Relaxed structures from a DFT study of S on C's site at the single Shockley stacking fault (3,1) on (0001) in SiC (P63mc); 4H polytype

They can include metastable forms, forms that only their symmetry keeps from distorting, and reference structures, such as a clean host or a free molecule. Many lattices were held, and may come from another functional. Learned potentials proposed many of the starting structures, and made any amorphous part.

A periodic cell with the fault and a point defect at one site (143 C, 1 S and 144 Si atoms), relaxed in r2SCAN:
288
Lattice="9.2277 -5.3276 0 0 10.6552 0 -1.538 -0.8879 30.2142" pbc="T T T"
Si 4.616 -2.665 -0.003
Si 7.691 -2.665 -0.003
Si 0.002 -0.001 -0.003
Si 3.078 -0.001 -0.003
Si 6.154 -0.001 -0.003
Si 1.54 2.662 -0.003
Si 4.615 2.663 -0.003
Si 7.691 2.663 -0.003
Si 3.078 5.326 -0.003
Si 6.153 5.326 -0.003
Si 1.54 7.99 -0.003
C 4.614 -2.665 1.89
C 7.69 -2.665 1.89
C 0 -0.002 1.891
C 3.076 -0.002 1.891
C 6.152 -0.002 1.89
C 1.538 2.662 1.891
C 4.614 2.662 1.89
C 7.69 2.662 1.89
C 0.001 5.326 1.89
C 3.076 5.326 1.89
C 6.152 5.326 1.89
C 1.538 7.99 1.89
Si 7.69 -4.442 2.511
Si 3.076 -1.778 2.511
Si 6.152 -1.778 2.511
Si 1.538 0.886 2.511
Si 4.614 0.886 2.511
Si 7.69 0.886 2.51
Si 0 3.55 2.511
Si 3.076 3.55 2.511
Si 6.152 3.55 2.51
Si 1.538 6.214 2.51
Si 4.614 6.214 2.51
Si 0 8.877 2.511
C 7.687 -4.442 4.398
C 3.074 -1.778 4.398
C 6.15 -1.778 4.397
C 1.536 0.885 4.398
C 4.613 0.886 4.398
C 7.688 0.885 4.397
C -0.002 3.549 4.398
C 3.074 3.549 4.398
C 6.15 3.549 4.397
C 1.536 6.213 4.397
C 4.612 6.213 4.397
C -0.002 8.877 4.398
Si 6.149 -3.554 5.025
Si 1.536 -0.891 5.025
Si 4.612 -0.891 5.026
Si 7.687 -0.89 5.025
Si -0.003 1.773 5.025
Si 3.074 1.773 5.025
Si 6.151 1.774 5.025
Si 1.536 4.437 5.026
Si 4.613 4.437 5.025
Si 7.687 4.437 5.026
Si -0.002 7.1 5.025
Si 3.074 7.1 5.025
C 6.147 -3.553 6.918
C 1.535 -0.892 6.919
C 4.611 -0.891 6.92
C 7.685 -0.89 6.918
C -0.004 1.774 6.919
C 3.074 1.774 6.919
C 6.151 1.775 6.918
C 1.535 4.437 6.92
C 4.613 4.437 6.918
C 7.687 4.437 6.92
C -0.002 7.099 6.918
C 3.073 7.099 6.918
Si 7.683 -4.441 7.538
Si 3.074 -1.783 7.538
Si 6.149 -1.778 7.543
Si 1.535 0.885 7.533
Si 4.615 0.887 7.538
Si 7.687 0.885 7.54
Si 6.15 3.549 7.543
Si -0.006 3.551 7.538
Si 3.076 3.551 7.538
Si 1.535 6.212 7.543
Si 4.611 6.212 7.54
Si -0.003 8.873 7.538
C 7.681 -4.44 9.425
C 3.075 -1.786 9.425
C 6.15 -1.778 9.432
C 1.536 0.885 9.428
C 4.618 0.888 9.425
C 7.687 0.886 9.427
C 6.15 3.549 9.432
C -0.007 3.554 9.425
C 3.079 3.554 9.425
C 1.536 6.213 9.432
C 4.612 6.213 9.427
C -0.003 8.87 9.425
Si -0.019 -0.012 10.031
Si 3.091 -0.012 10.032
Si 1.536 2.681 10.032
Si 4.615 -2.671 10.063
Si 7.686 -2.665 10.065
Si 6.155 -0.003 10.064
Si 4.614 2.663 10.064
Si 7.685 2.657 10.063
Si -0.005 5.33 10.063
Si 3.076 5.329 10.063
Si 6.145 5.325 10.064
Si 1.536 7.986 10.065
C -0.018 -0.012 11.93
C 3.093 -0.012 11.932
C 1.537 2.682 11.932
C 4.614 -2.67 11.955
C 7.687 -2.665 11.961
C 6.154 0 11.956
C 4.614 2.663 11.96
C 7.688 2.658 11.955
C -0.005 5.329 11.955
C 3.078 5.327 11.956
C 6.148 5.327 11.956
C 1.537 7.987 11.961
Si 1.537 0.886 12.313
Si 7.678 -4.442 12.584
Si 3.082 -1.789 12.583
Si 6.141 -1.772 12.592
Si 4.625 0.887 12.584
Si 7.689 0.886 12.592
Si -0.007 3.561 12.584
Si 3.082 3.56 12.584
Si 6.159 3.555 12.592
Si 1.537 6.202 12.592
Si 4.613 6.214 12.592
Si -0.007 8.868 12.584
C 7.651 -4.452 14.467
C 3.11 -1.806 14.465
C 6.145 -1.773 14.474
S 1.524 0.875 14.498
C 4.648 0.879 14.471
C 7.689 0.886 14.48
C -0.009 3.592 14.466
C 3.087 3.583 14.471
C 6.156 3.553 14.475
C 1.538 6.204 14.473
C 4.612 6.213 14.48
C -0.031 8.851 14.466
Si 6.134 -3.538 15.118
Si 4.621 -0.893 15.102
Si 7.668 -0.882 15.117
Si 6.174 1.788 15.115
Si 1.538 4.445 15.102
Si 7.684 4.435 15.102
Si 4.636 4.45 15.115
Si 0.006 7.08 15.119
Si 3.07 7.081 15.118
Si 1.542 -1.242 15.227
Si -0.294 1.949 15.223
Si 3.334 1.923 15.211
C 6.143 -3.553 17.003
C 1.54 -0.899 17.034
C 4.614 -0.889 16.994
C 7.686 -0.88 17.002
C -0.009 1.781 17.033
C 3.09 1.782 17.028
C 6.16 1.776 17.001
C 1.539 4.438 16.994
C 4.62 4.444 17.001
C 7.693 4.44 16.993
C -0.005 7.093 17.004
C 3.083 7.093 17.003
Si 4.612 -2.672 17.633
Si 7.668 -2.651 17.633
Si 0 -0.002 17.637
Si 3.081 -0.002 17.635
Si 6.156 0.006 17.633
Si 1.54 2.667 17.635
Si 4.639 2.677 17.638
Si 7.696 2.657 17.632
Si -0.006 5.327 17.633
Si 3.085 5.326 17.633
Si 6.151 5.334 17.631
Si 1.54 7.963 17.631
C 4.615 -2.662 19.525
C 7.687 -2.66 19.527
C 0.002 -0.001 19.524
C 3.08 0 19.523
C 6.153 0.001 19.525
C 1.542 2.664 19.523
C 4.623 2.667 19.528
C 7.695 2.665 19.524
C 0.003 5.324 19.525
C 3.079 5.324 19.525
C 6.157 5.329 19.524
C 1.542 7.984 19.527
Si 1.541 -0.892 20.149
Si 0 1.777 20.149
Si 3.081 1.777 20.15
Si 6.153 -3.551 20.153
Si 4.618 -0.888 20.154
Si 7.691 -0.887 20.153
Si 6.158 1.776 20.154
Si 1.541 4.44 20.154
Si 4.619 4.442 20.154
Si 7.693 4.439 20.154
Si 0.003 7.1 20.153
Si 3.079 7.101 20.153
C 6.154 -3.553 22.046
C 1.541 -0.889 22.042
C 4.617 -0.888 22.047
C 7.692 -0.888 22.046
C 0.002 1.775 22.042
C 3.079 1.776 22.043
C 6.155 1.775 22.046
C 1.541 4.439 22.047
C 4.617 4.44 22.046
C 7.692 4.439 22.046
C 0.002 7.102 22.045
C 3.079 7.102 22.046
Si 4.616 -2.665 22.668
Si 7.692 -2.664 22.666
Si 0.003 -0.001 22.665
Si 3.078 -0.001 22.666
Si 6.155 0 22.668
Si 1.54 2.663 22.666
Si 4.617 2.663 22.666
Si 7.693 2.663 22.668
Si 0.002 5.327 22.668
Si 3.079 5.327 22.668
Si 6.155 5.327 22.668
Si 1.541 7.99 22.666
C 4.616 -2.665 24.554
C 7.692 -2.665 24.553
C 0.003 -0.001 24.553
C 3.078 -0.001 24.553
C 6.154 -0.001 24.554
C 1.541 2.663 24.553
C 4.616 2.663 24.553
C 7.692 2.663 24.554
C 0.002 5.327 24.554
C 3.078 5.327 24.554
C 6.154 5.327 24.554
C 1.54 7.991 24.553
Si 7.692 -4.441 25.182
Si 3.078 -1.777 25.181
Si 6.154 -1.777 25.182
Si 1.54 0.887 25.181
Si 4.616 0.887 25.182
Si 7.692 0.887 25.182
Si 0.003 3.551 25.181
Si 3.078 3.551 25.182
Si 6.154 3.551 25.182
Si 1.54 6.215 25.182
Si 4.616 6.215 25.182
Si 0.002 8.879 25.182
C 7.692 -4.441 27.075
C 3.078 -1.777 27.075
C 6.154 -1.777 27.076
C 1.54 0.887 27.075
C 4.616 0.887 27.075
C 7.692 0.887 27.076
C 0.002 3.55 27.075
C 3.078 3.551 27.075
C 6.154 3.55 27.075
C 1.54 6.215 27.075
C 4.616 6.215 27.076
C 0.002 8.878 27.075
Si 4.616 -2.665 27.696
Si 7.692 -2.665 27.696
Si 0.002 -0.001 27.696
Si 3.078 -0.001 27.696
Si 6.154 -0.001 27.696
Si 1.54 2.663 27.696
Si 4.616 2.663 27.696
Si 7.692 2.663 27.696
Si 0.002 5.326 27.696
Si 3.078 5.327 27.696
Si 6.154 5.326 27.696
Si 1.54 7.99 27.696
C 4.616 -2.665 29.583
C 7.692 -2.665 29.584
C 0.002 -0.001 29.583
C 3.078 -0.001 29.583
C 6.154 -0.001 29.583
C 1.54 2.663 29.584
C 4.616 2.663 29.583
C 7.692 2.663 29.584
C 0.002 5.327 29.583
C 3.078 5.327 29.583
C 6.154 5.326 29.583
C 1.54 7.99 29.583
Si -1.536 4.438 30.211

A periodic cell with the fault and a point defect at one site (143 C, 1 S and 144 Si atoms), relaxed in r2SCAN:
288
Lattice="9.2277 -5.3276 0 0 10.6552 0 -1.538 -0.8879 30.2142" pbc="T T T"
Si 4.616 -2.666 -0.001
Si 7.692 -2.666 -0.001
Si 0.002 -0.002 -0.001
Si 3.078 -0.002 -0.001
Si 6.154 -0.002 -0.001
Si 1.54 2.662 -0.001
Si 4.616 2.662 -0.001
Si 7.692 2.662 -0.001
Si 0.002 5.326 -0.001
Si 3.078 5.326 -0.001
Si 6.154 5.326 -0.001
Si 1.54 7.99 -0.001
C 4.616 -2.666 1.892
C 7.692 -2.666 1.892
C 0.002 -0.002 1.892
C 3.078 -0.002 1.892
C 6.154 -0.002 1.892
C 1.54 2.662 1.892
C 4.616 2.662 1.892
C 7.692 2.662 1.892
C 0.002 5.325 1.892
C 3.078 5.325 1.892
C 6.154 5.326 1.892
C 1.54 7.989 1.892
Si 7.692 -4.442 2.512
Si 3.078 -1.778 2.512
Si 6.154 -1.778 2.512
Si 1.54 0.886 2.512
Si 4.616 0.886 2.512
Si 7.692 0.886 2.512
Si 0.002 3.549 2.512
Si 3.078 3.55 2.512
Si 6.154 3.55 2.512
Si 1.54 6.213 2.512
Si 4.616 6.213 2.512
Si 0.002 8.877 2.512
C 7.691 -4.443 4.4
C 3.078 -1.779 4.4
C 6.153 -1.779 4.399
C 1.54 0.885 4.4
C 4.616 0.885 4.399
C 7.692 0.884 4.398
C 0.002 3.549 4.4
C 3.078 3.549 4.399
C 6.154 3.549 4.398
C 1.54 6.212 4.398
C 4.616 6.212 4.398
C 0.002 8.876 4.399
Si 6.153 -3.555 5.027
Si 1.539 -0.892 5.026
Si 4.616 -0.892 5.027
Si 7.691 -0.891 5.027
Si 0.001 1.773 5.027
Si 3.078 1.773 5.026
Si 6.154 1.773 5.026
Si 1.54 4.436 5.027
Si 4.617 4.437 5.027
Si 7.691 4.436 5.027
Si 0.002 7.099 5.027
Si 3.077 7.099 5.026
C 6.152 -3.554 6.92
C 1.54 -0.893 6.92
C 4.616 -0.892 6.921
C 7.69 -0.891 6.92
C 0.001 1.773 6.921
C 3.079 1.773 6.92
C 6.155 1.774 6.919
C 1.54 4.436 6.921
C 4.618 4.437 6.919
C 7.692 4.436 6.921
C 0.003 7.098 6.919
C 3.077 7.098 6.919
Si 7.689 -4.442 7.54
Si 3.078 -1.783 7.538
Si 6.154 -1.779 7.545
Si 1.541 0.884 7.536
Si 4.62 0.886 7.538
Si 7.692 0.885 7.542
Si 6.155 3.548 7.544
Si -0.001 3.55 7.54
Si 3.081 3.551 7.539
Si 1.54 6.211 7.544
Si 4.616 6.212 7.542
Si 0.001 8.872 7.539
C 7.687 -4.441 9.426
C 3.081 -1.786 9.425
C 6.155 -1.779 9.433
C 1.543 0.884 9.43
C 4.624 0.887 9.425
C 7.693 0.886 9.428
C 6.155 3.548 9.432
C -0.001 3.553 9.426
C 3.085 3.553 9.425
C 1.542 6.212 9.432
C 4.617 6.212 9.428
C 0.002 8.869 9.425
Si -0.012 -0.013 10.032
Si 3.098 -0.014 10.033
Si 1.543 2.679 10.033
Si 4.619 -2.672 10.064
Si 7.692 -2.666 10.067
Si 6.161 -0.003 10.064
Si 4.62 2.662 10.064
Si 7.691 2.657 10.066
Si 0.002 5.33 10.064
Si 3.081 5.328 10.066
Si 6.15 5.323 10.064
Si 1.542 7.986 10.064
C -0.009 -0.014 11.929
C 3.102 -0.015 11.933
C 1.546 2.679 11.93
C 4.617 -2.671 11.955
C 7.693 -2.665 11.963
C 6.16 0.001 11.955
C 4.622 2.662 11.96
C 7.695 2.659 11.96
C 0.002 5.33 11.953
C 3.082 5.326 11.96
C 6.152 5.325 11.953
C 1.543 7.986 11.96
Si 1.546 0.883 12.325
Si 7.683 -4.446 12.584
Si 3.085 -1.792 12.584
Si 6.144 -1.771 12.59
Si 4.633 0.889 12.584
Si 7.695 0.883 12.597
Si 0.001 3.561 12.584
Si 3.09 3.556 12.584
Si 6.163 3.555 12.593
Si 1.541 6.205 12.593
Si 4.621 6.214 12.597
Si 0.003 8.866 12.584
C 7.648 -4.481 14.449
C 0.017 3.612 14.448
C 3.095 -1.804 14.475
C 6.124 -1.758 14.459
S 1.488 0.915 14.498
C 4.648 0.887 14.475
C 7.689 0.876 14.484
C 6.158 3.549 14.479
C 3.099 3.58 14.476
C 1.545 6.213 14.479
C 4.626 6.224 14.483
C -0.012 8.846 14.475
Si 6.176 -3.514 15.134
Si 4.618 -0.888 15.106
Si 7.67 -0.925 15.133
Si 6.184 1.781 15.114
Si 1.544 4.447 15.105
Si 7.689 4.433 15.104
Si 4.644 4.464 15.114
Si -0.005 7.067 15.114
Si 3.089 7.074 15.114
Si 1.542 -1.146 15.196
Si 3.3 1.902 15.195
Si -0.469 2.049 15.297
C 6.125 -3.561 17.02
C 1.543 -0.907 17.023
C 4.617 -0.888 16.997
C 7.685 -0.857 17.019
C 3.096 1.784 17.023
C 6.158 1.782 17.001
C 1.539 4.438 16.996
C 4.62 4.442 17
C 7.694 4.442 16.995
C 0.003 7.1 17
C 3.076 7.098 17.001
C 0.011 1.771 17.059
Si 4.609 -2.671 17.639
Si 7.668 -2.649 17.598
Si 0.001 -0.001 17.639
Si 3.086 -0.004 17.634
Si 6.158 0.012 17.639
Si 1.54 2.667 17.639
Si 4.639 2.678 17.646
Si 7.696 2.662 17.631
Si -0.007 5.33 17.638
Si 3.082 5.325 17.632
Si 6.149 5.335 17.638
Si 1.54 7.965 17.646
C 4.61 -2.659 19.53
C 7.682 -2.657 19.522
C 0 -0.003 19.527
C 3.076 0.002 19.523
C 6.147 0.003 19.53
C 1.543 2.668 19.527
C 4.62 2.668 19.532
C 7.693 2.664 19.525
C 0.004 5.327 19.529
C 3.08 5.328 19.525
C 6.156 5.328 19.529
C 1.539 7.987 19.532
Si -0.007 1.781 20.145
Si 6.155 -3.546 20.152
Si 1.538 -0.888 20.154
Si 4.614 -0.886 20.157
Si 7.688 -0.891 20.152
Si 3.077 1.779 20.154
Si 6.156 1.776 20.157
Si 1.541 4.442 20.157
Si 4.618 4.444 20.157
Si 7.691 4.439 20.157
Si 0 7.1 20.157
Si 3.079 7.103 20.157
C 6.151 -3.552 22.047
C 1.54 -0.888 22.046
C 4.614 -0.887 22.049
C 7.69 -0.886 22.047
C 0 1.776 22.042
C 3.078 1.776 22.046
C 6.154 1.776 22.049
C 1.54 4.44 22.049
C 4.615 4.44 22.048
C 7.691 4.439 22.049
C 0 7.103 22.048
C 3.077 7.102 22.049
Si 4.615 -2.664 22.67
Si 7.69 -2.664 22.666
Si 0.001 0.001 22.667
Si 3.077 0 22.669
Si 6.153 0 22.67
Si 1.538 2.663 22.667
Si 4.615 2.664 22.669
Si 7.691 2.664 22.671
Si 0 5.327 22.669
Si 3.077 5.327 22.671
Si 6.153 5.329 22.669
Si 1.539 7.991 22.669
C 4.615 -2.664 24.557
C 7.691 -2.665 24.554
C 0.001 0 24.554
C 3.076 0 24.556
C 6.153 -0.001 24.557
C 1.539 2.663 24.554
C 4.615 2.663 24.556
C 7.691 2.663 24.557
C 0.001 5.327 24.556
C 3.077 5.327 24.557
C 6.153 5.327 24.556
C 1.539 7.991 24.556
Si 7.691 -4.44 25.183
Si 3.077 -1.776 25.184
Si 6.153 -1.777 25.184
Si 1.539 0.887 25.183
Si 4.615 0.887 25.184
Si 7.691 0.887 25.184
Si 0.001 3.551 25.183
Si 3.077 3.551 25.184
Si 6.153 3.551 25.184
Si 1.539 6.215 25.184
Si 4.615 6.215 25.184
Si 0.001 8.879 25.184
C 7.691 -4.441 27.077
C 3.077 -1.777 27.077
C 6.153 -1.777 27.077
C 1.539 0.887 27.077
C 4.615 0.887 27.077
C 7.691 0.887 27.078
C 0.002 3.55 27.077
C 3.077 3.55 27.077
C 6.153 3.55 27.077
C 1.54 6.214 27.077
C 4.615 6.214 27.078
C 0.002 8.878 27.077
Si 4.616 -2.665 27.698
Si 7.691 -2.665 27.698
Si 0.002 -0.001 27.698
Si 3.077 -0.001 27.698
Si 6.153 -0.001 27.698
Si 1.539 2.662 27.698
Si 4.615 2.662 27.698
Si 7.691 2.662 27.698
Si 0.002 5.326 27.698
Si 3.077 5.326 27.698
Si 6.153 5.326 27.698
Si 1.54 7.99 27.698
C 4.616 -2.665 29.585
C 7.692 -2.666 29.585
C 0.002 -0.002 29.585
C 3.078 -0.002 29.585
C 6.154 -0.002 29.585
C 1.54 2.662 29.585
C 4.616 2.662 29.585
C 7.692 2.662 29.585
C 0.002 5.326 29.585
C 3.078 5.326 29.585
C 6.154 5.326 29.585
C 1.54 7.99 29.585

A periodic cell with the fault and a point defect at one site (143 C, 1 S and 144 Si atoms), relaxed in r2SCAN:
288
Lattice="9.2277 -5.3276 0 0 10.6552 0 -1.538 -0.8879 30.2142" pbc="T T T"
Si 7.688 -2.665 0.008
Si 3.074 -0.002 0.009
Si 6.149 -0.002 0.009
Si 9.226 -0.003 0.009
Si 1.536 2.662 0.009
Si 4.612 2.662 0.008
Si 7.688 2.662 0.008
Si 3.074 5.325 0.009
Si 6.15 5.326 0.008
Si 9.226 5.326 0.008
Si 1.536 7.989 0.008
Si 4.611 7.99 0.009
C 4.612 -2.665 1.9
C 7.688 -2.665 1.9
C -0.001 -0.001 1.899
C 3.074 -0.002 1.9
C 6.15 -0.001 1.9
C 1.536 2.662 1.9
C 4.612 2.662 1.9
C 7.688 2.662 1.9
C -0.002 5.326 1.9
C 3.074 5.326 1.9
C 6.15 5.326 1.9
C 1.536 7.99 1.9
Si 7.688 -4.441 2.52
Si 3.074 -1.777 2.521
Si 6.15 -1.777 2.521
Si 1.536 0.886 2.521
Si 4.612 0.886 2.521
Si 7.688 0.886 2.521
Si 3.074 3.55 2.521
Si -0.002 3.55 2.521
Si 6.15 3.55 2.521
Si 1.536 6.214 2.521
Si 4.612 6.214 2.521
Si -0.002 8.878 2.52
C 7.688 -4.441 4.406
C 3.074 -1.777 4.406
C 6.15 -1.777 4.406
C 1.536 0.886 4.406
C 4.612 0.886 4.406
C 7.688 0.887 4.406
C -0.002 3.55 4.406
C 3.074 3.55 4.406
C 6.15 3.55 4.406
C 1.536 6.214 4.406
C 4.612 6.214 4.406
C -0.002 8.878 4.406
Si 6.15 -3.553 5.034
Si 1.536 -0.89 5.034
Si 4.612 -0.89 5.034
Si 7.688 -0.889 5.034
Si -0.002 1.774 5.034
Si 3.074 1.774 5.034
Si 6.15 1.774 5.034
Si 1.536 4.438 5.034
Si 4.612 4.438 5.034
Si 7.688 4.438 5.034
Si -0.002 7.102 5.034
Si 3.074 7.102 5.034
C 6.15 -3.553 6.925
C 1.536 -0.889 6.925
C 4.612 -0.889 6.925
C 7.688 -0.889 6.925
C -0.002 1.775 6.925
C 3.074 1.775 6.925
C 6.15 1.774 6.925
C 1.536 4.439 6.925
C 4.612 4.439 6.925
C 7.688 4.438 6.925
C -0.001 7.102 6.925
C 3.074 7.102 6.925
Si 7.688 -4.44 7.546
Si 3.075 -1.777 7.546
Si 6.15 -1.777 7.546
Si 1.537 0.887 7.547
Si 4.612 0.887 7.546
Si 7.688 0.887 7.546
Si -0.001 3.551 7.546
Si 3.074 3.551 7.546
Si 6.15 3.55 7.546
Si 1.537 6.215 7.546
Si 4.612 6.215 7.546
Si -0.001 8.878 7.546
C 7.689 -4.44 9.431
C 3.077 -1.777 9.431
C 6.152 -1.776 9.432
C 1.538 0.887 9.432
C 4.613 0.887 9.431
C 7.69 0.887 9.431
C 0 3.552 9.431
C 3.075 3.551 9.431
C 6.151 3.551 9.431
C 1.538 6.215 9.432
C 4.614 6.215 9.431
C 0 8.878 9.431
Si 4.615 -2.665 10.06
Si 7.69 -2.663 10.06
Si -0.001 -0.001 10.058
Si 3.076 -0.001 10.06
Si 6.152 0 10.061
Si 1.538 2.664 10.06
Si 4.612 2.662 10.059
Si 7.689 2.663 10.059
Si 0.001 5.329 10.061
Si 3.077 5.327 10.061
Si 6.151 5.327 10.059
Si 1.539 7.991 10.06
C 0 -0.001 11.948
C 4.612 2.662 11.95
C 7.69 2.663 11.95
C 6.152 5.327 11.95
C 4.619 -2.664 11.952
C 7.692 -2.661 11.951
C 3.078 -0.001 11.952
C 6.154 0.002 11.952
C 1.538 2.665 11.952
C 0.003 5.331 11.952
C 3.079 5.327 11.953
C 1.542 7.991 11.951
Si 7.689 -4.438 12.567
Si 3.082 -1.778 12.572
Si 6.155 -1.772 12.576
Si 1.538 0.887 12.567
Si 4.615 0.888 12.576
Si 7.691 0.889 12.576
Si 6.149 3.549 12.568
Si 0.002 3.558 12.572
Si 3.076 3.551 12.576
Si 1.543 6.216 12.576
Si 4.616 6.215 12.576
Si 0.002 8.877 12.567
C 6.146 3.547 14.45
C 7.69 -4.437 14.454
C 3.089 -1.781 14.459
C 6.157 -1.77 14.462
C 1.536 0.886 14.453
C 4.614 0.887 14.463
C 7.693 0.891 14.463
C 0.003 3.564 14.459
C 3.076 3.551 14.463
C 1.547 6.216 14.462
C 4.619 6.215 14.463
C 0.004 8.877 14.454
Si 6.153 -3.544 15.085
Si 1.553 -0.897 15.058
Si 4.622 -0.885 15.094
Si 7.691 -0.88 15.095
Si 0 1.792 15.058
Si 3.074 1.773 15.083
Si 6.152 1.775 15.091
Si 1.545 4.444 15.094
Si 4.614 4.438 15.091
Si 7.678 4.432 15.056
Si 0.008 7.1 15.085
Si 3.085 7.099 15.095
C 7.68 4.432 16.94
C 6.156 -3.541 16.967
C 1.556 -0.9 16.954
C 4.621 -0.884 16.984
C 7.694 -0.878 16.985
C -0.001 1.796 16.954
C 3.067 1.77 16.967
C 6.153 1.781 16.971
C 1.546 4.442 16.984
C 4.62 4.437 16.971
C 0.013 7.1 16.967
C 3.088 7.1 16.985
Si 0.002 0 17.378
Si 4.622 -2.66 17.621
Si 7.683 -2.649 17.609
Si 3.087 0.002 17.608
Si 6.155 0.015 17.636
Si 1.546 2.671 17.608
Si 4.605 2.657 17.606
Si 7.701 2.654 17.603
Si 0.008 5.331 17.621
Si 3.092 5.321 17.636
Si 6.15 5.341 17.603
Si 1.549 7.976 17.609
C 4.626 -2.656 19.518
C 7.68 -2.619 19.512
S -0.056 -0.034 19.533
C 3.105 -0.009 19.51
C 6.151 0.034 19.523
C 4.545 2.623 19.463
C 7.733 2.605 19.454
C 1.545 2.692 19.51
C 0.014 5.333 19.518
C 3.106 5.308 19.523
C 6.124 5.392 19.454
C 1.573 7.958 19.512
Si 6.156 -3.552 20.143
Si 4.658 -0.88 20.147
Si 7.675 -0.832 20.147
Si 3.068 1.77 20.143
Si 1.568 4.472 20.147
Si 0.003 7.105 20.143
Si 3.118 7.06 20.147
Si 1.739 -1.008 20.219
Si 6.125 1.891 20.186
Si -0.002 2.008 20.219
Si 4.701 4.356 20.186
Si 7.093 4.094 20.367
C 6.153 -3.558 22.046
C 4.614 -0.895 22.046
C 7.686 -0.885 22.047
C 3.069 1.771 22.043
C 1.534 4.441 22.046
C -0.003 7.106 22.046
C 3.078 7.097 22.046
C 1.556 -0.901 22.062
C -0.001 1.796 22.062
C 6.143 1.754 22.077
C 4.592 4.441 22.077
C 7.668 4.426 22.102
Si 4.613 -2.669 22.67
Si 7.673 -2.654 22.683
Si -0.007 -0.005 22.657
Si 3.091 0.004 22.685
Si 6.147 -0.009 22.684
Si 7.676 2.643 22.708
Si 1.55 2.673 22.685
Si 4.614 2.663 22.681
Si -0.004 5.328 22.67
Si 3.067 5.326 22.684
Si 6.129 5.324 22.708
Si 1.539 7.97 22.683
C 4.611 -2.668 24.561
C 7.685 -2.665 24.565
C 0 -0.001 24.55
C 3.076 -0.002 24.566
C 6.149 -0.011 24.574
C 1.537 2.663 24.566
C 4.608 2.659 24.571
C 7.688 2.652 24.584
C -0.004 5.325 24.561
C 3.066 5.328 24.574
C 6.142 5.33 24.584
C 1.535 7.987 24.565
Si 7.687 -4.442 25.193
Si 3.075 -1.78 25.193
Si 6.146 -1.781 25.199
Si 1.536 0.886 25.191
Si 4.614 0.884 25.198
Si 7.686 0.877 25.202
Si 6.146 3.547 25.2
Si -0.003 3.551 25.193
Si 3.074 3.552 25.199
Si 1.532 6.212 25.199
Si 4.604 6.215 25.202
Si -0.002 8.877 25.193
C 7.69 -4.443 27.085
C 3.074 -1.778 27.085
C 6.149 -1.782 27.09
C 1.536 0.886 27.083
C 4.612 0.885 27.089
C 7.687 0.882 27.092
C -0.002 3.549 27.085
C 6.149 3.549 27.09
C 3.073 3.55 27.089
C 1.532 6.214 27.09
C 4.608 6.215 27.092
C -0.001 8.879 27.085
Si 4.611 -2.666 27.712
Si 7.688 -2.667 27.709
Si -0.001 -0.002 27.708
Si 3.074 -0.002 27.708
Si 6.149 -0.005 27.711
Si 1.536 2.661 27.708
Si 4.611 2.661 27.711
Si 7.688 2.661 27.708
Si -0.003 5.324 27.712
Si 3.071 5.326 27.711
Si 6.149 5.326 27.708
Si 1.535 7.99 27.709
C 4.611 -2.665 29.596
C 7.688 -2.666 29.594
C -0.001 -0.002 29.594
C 3.074 -0.002 29.594
C 6.15 -0.003 29.595
C 1.536 2.662 29.594
C 4.612 2.662 29.595
C 7.689 2.662 29.594
C -0.002 5.324 29.596
C 3.073 5.326 29.596
C 6.15 5.326 29.594
C 1.536 7.99 29.594
